Relaxed crystal structures

Mn2TiO4 (P4322), relaxed in r2SCAN+U:
{"group": "P4_322", "cell": {"a": 6.168, "c": 8.59}, "sites": [["Mn", "4a", 0, 0.2528, 0], ["Mn", "4c", 0.2512, 0.2512, 0.625], ["Ti", "4b", 0.5, 0.245, 0], ["O", "8d", 0.0354, 0.2716, 0.2538], ["O", "8d", 0.2702, 0.4845, 0.0209]]}

TiO2 (P42/mnm), relaxed in r2SCAN+U:
{"group": "P4_2/mnm", "cell": {"a": 4.597, "c": 2.967}, "sites": [["Ti", "2a", 0, 0, 0], ["O", "4f", 0.3048, 0.3048, 0]]}

Na2Ti4O9 (C2/m), relaxed in r2SCAN+U:
{"group": "C2/m", "cell": {"a": 17.325, "b": 3.716, "c": 12.077, "beta": 107.43}, "sites": [["Na", "4i", 0.0198, 0, 0.3555], ["Na", "4i", 0.0786, 0, 0.1113], ["Ti", "4i", 0.2544, 0, 0.8349], ["Ti", "4i", 0.301, 0, 0.6051], ["Ti", "4i", 0.3471, 0, 0.3779], ["Ti", "4i", 0.3897, 0, 0.1378], ["O", "4i", 0.1428, 0, 0.8532], ["O", "4i", 0.1863, 0, 0.6379], ["O", "4i", 0.2297, 0, 0.4222], ["O", "4i", 0.271, 0, 0.2035], ["O", "4i", 0.3243, 0, 0.9736], ["O", "4i", 0.3423, 0, 0.7595], ["O", "4i", 0.3884, 0, 0.5437], ["O", "4i", 0.4307, 0, 0.3229], ["O", "4i", 0.4845, 0, 0.1231]]}

Li4Ti9O20 (I41/a), relaxed in r2SCAN+U:
{"group": "I4_1/a", "origin": 2, "cell": {"a": 13.174, "c": 8.444}, "sites": [["Li", "16f", 0.1248, 0.0464, 0.2002], ["Ti", "4a", 0, 0.25, 0.125], ["Ti", "16f", 0.065, 0.3479, 0.7672], ["Ti", "16f", 0.1399, 0.0529, 0.7691], ["O", "16f", 0.0036, 0.0272, 0.7783], ["O", "16f", 0.0532, 0.3379, 0.5196], ["O", "16f", 0.0714, 0.3292, 0.988], ["O", "16f", 0.1534, 0.0598, 0.5253], ["O", "16f", 0.1705, 0.0606, 0.9838]]}

Ba2Ti11O24 (P1), relaxed in r2SCAN+U:
{"group": "P1", "cell": {"a": 7.149, "b": 7.428, "c": 8.927, "alpha": 77.89, "beta": 77.62, "gamma": 84.84}, "sites": [["Ba", "1a", -0.0033, -0.0169, 0.011], ["Ba", "1a", 0.0169, 0.0105, 0.4385], ["Ti", "1a", 0.2069, 0.5407, 0.7571], ["Ti", "1a", 0.2128, 0.5399, 0.4213], ["Ti", "1a", 0.2201, 0.5203, 0.093], ["Ti", "1a", 0.5023, 0.1669, 0.9459], ["Ti", "1a", 0.5019, 0.1861, 0.6046], ["Ti", "1a", 0.5219, 0.1705, 0.2648], ["Ti", "1a", 0.5341, 0.8207, 0.4819], ["Ti", "1a", 0.5342, 0.8188, 0.8373], ["Ti", "1a", 0.827, 0.4915, 0.3247], ["Ti", "1a", 0.8292, 0.4849, 0.0038], ["Ti", "1a", 0.8411, 0.4613, 0.6686], ["O", "1a", 0.0481, 0.6411, 0.9316], ["O", "1a", 0.0487, 0.6459, 0.6028], ["O", "1a", 0.0558, 0.6496, 0.2637], ["O", "1a", 0.3233, 0.3958, 0.5963], ["O", "1a", 0.3279, 0.3955, 0.9248], ["O", "1a", 0.3408, 0.4066, 0.2628], ["O", "1a", 0.3648, 0.0916, 0.1486], ["O", "1a", 0.3674, 0.0657, 0.8158], ["O", "1a", 0.3749, 0.07, 0.4734], ["O", "1a", 0.3519, 0.7293, 0.0124], ["O", "1a", 0.3568, 0.7395, 0.3899], ["O", "1a", 0.3794, 0.7274, 0.6971], ["O", "1a", 0.6497, 0.2864, 0.7239], ["O", "1a", 0.6604, 0.2868, 0.401], ["O", "1a", 0.6712, 0.2693, 0.0569], ["O", "1a", 0.6528, 0.9489, 0.6177], ["O", "1a", 0.6692, 0.9572, 0.9266], ["O", "1a", 0.689, 0.9645, 0.2999], ["O", "1a", 0.7072, 0.6077, 0.832], ["O", "1a", 0.7141, 0.6182, 0.4955], ["O", "1a", 0.7156, 0.6062, 0.1611], ["O", "1a", 0.9823, 0.3572, 0.8252], ["O", "1a", 0.9858, 0.3575, 0.1634], ["O", "1a", 0.985, 0.3638, 0.4932]]}

Bi4Ti3O12 (Cc), relaxed in r2SCAN+U:
{"group": "Cc", "cell": {"a": 33.227, "b": 5.399, "c": 5.458, "beta": 90.08}, "sites": [["Bi", "4a", 0, 0.2409, 0], ["Bi", "4a", 0.0767, 0.2507, 0.4928], ["Bi", "4a", 0.2231, 0.255, 0.4719], ["Bi", "4a", 0.3564, 0.2506, 0.4658], ["Ti", "4a", 0.1611, 0.2486, 0.9213], ["Ti", "4a", 0.2917, 0.2471, 0.923], ["Ti", "4a", 0.418, 0.2479, 0.918], ["O", "4a", 0.0394, 0.4967, 0.2187], ["O", "4a", 0.0394, 0.0023, 0.7141], ["O", "4a", 0.1088, 0.2155, 0.9152], ["O", "4a", 0.1688, 0.4655, 0.624], ["O", "4a", 0.1788, 0.0155, 0.1734], ["O", "4a", 0.2339, 0.3145, 0.8778], ["O", "4a", 0.2843, 0.0401, 0.6049], ["O", "4a", 0.3015, 0.4711, 0.1703], ["O", "4a", 0.3503, 0.1764, 0.8745], ["O", "4a", 0.4011, 0.4705, 0.1765], ["O", "4a", 0.4147, 0.0507, 0.6014], ["O", "4a", 0.4709, 0.3016, 0.9074]]}

TiVO4 (C2221), relaxed in r2SCAN+U:
{"group": "C222_1", "cell": {"a": 5.295, "b": 9.607, "c": 5.304}, "sites": [["Ti", "4a", 0.2399, 0, 0], ["V", "4b", 0, 0.2549, 0.25], ["O", "4b", 0, 0.0372, 0.25], ["O", "4b", 0, 0.4493, 0.25], ["O", "8c", 0.2451, 0.2098, 0.0144]]}

AlTi2O5 (Cmc21), relaxed in r2SCAN+U:
{"group": "Cmc2_1", "cell": {"a": 3.711, "b": 9.83, "c": 9.635}, "sites": [["Al", "4a", 0, 0.1909, 0.25], ["Ti", "4a", 0, 0.1328, 0.5695], ["Ti", "4a", 0, 0.1297, 0.9298], ["O", "4a", 0, 0.742, 0.2572], ["O", "4a", 0, 0.0619, 0.1137], ["O", "4a", 0, 0.049, 0.3772], ["O", "4a", 0, 0.3125, 0.0829], ["O", "4a", 0, 0.314, 0.4147]]}
